Relaxed structures from a DFT study of the gas-phase reaction Hf(N(CH3)2)4 + cyclo[CH2SiH2CH2SiH2] → Hf(CH2SiH2CH2SiH2N(CH3)2)(N(CH3)2)3; second reactant: a molecular model of a carbosilane ring of two Si, surface modeled: a low-k organosilicate

They can include metastable forms and fragments. Learned potentials proposed many of the starting structures.

A free molecule (10 C, 32 H, 1 Hf, 4 N and 2 Si atoms, singlet), relaxed in ωB97X-D3(BJ):
49
pbc="F F F"
Hf -0.011 -0.052 -0.565
C -1.055 1.972 -0.368
H -2.134 1.719 -0.385
H -0.844 2.466 -1.334
Si -0.766 3.155 1.002
H 0.696 3.421 1.179
H -1.387 4.501 0.807
C -1.431 2.452 2.621
H -0.836 2.807 3.477
H -2.458 2.827 2.768
Si -1.542 0.607 2.623
H -1.753 0.074 4.003
H -2.651 0.119 1.773
N -0.054 -0.136 2.011
C -0.036 -1.58 2.309
H -0.976 -2.043 1.986
H 0.11 -1.761 3.39
H 0.789 -2.065 1.763
C 1.14 0.493 2.603
H 1.113 0.454 3.709
H 1.22 1.542 2.289
H 2.038 -0.034 2.254
C 2.972 -1.35 -0.212
H 3.613 -1.29 0.693
H 2.469 -2.329 -0.191
H 3.655 -1.347 -1.087
N 2.009 -0.282 -0.271
C 2.615 1.031 -0.339
H 3.196 1.289 0.57
H 3.29 1.143 -1.211
H 1.837 1.816 -0.442
C -2.766 -1.714 -0.461
H -3.214 -0.72 -0.306
H -3.129 -2.367 0.36
H -3.182 -2.121 -1.406
N -1.329 -1.624 -0.504
C -0.686 -2.865 -0.87
H -1.072 -3.273 -1.826
H -0.798 -3.654 -0.097
H 0.401 -2.712 -1.015
C 1.305 0.109 -3.487
H 1.401 1.082 -4.013
H 2.229 -0.058 -2.915
H 1.253 -0.673 -4.273
N 0.158 0.066 -2.614
C -1.084 0.199 -3.347
H -1.952 0.129 -2.668
H -1.206 -0.598 -4.109
H -1.162 1.173 -3.872
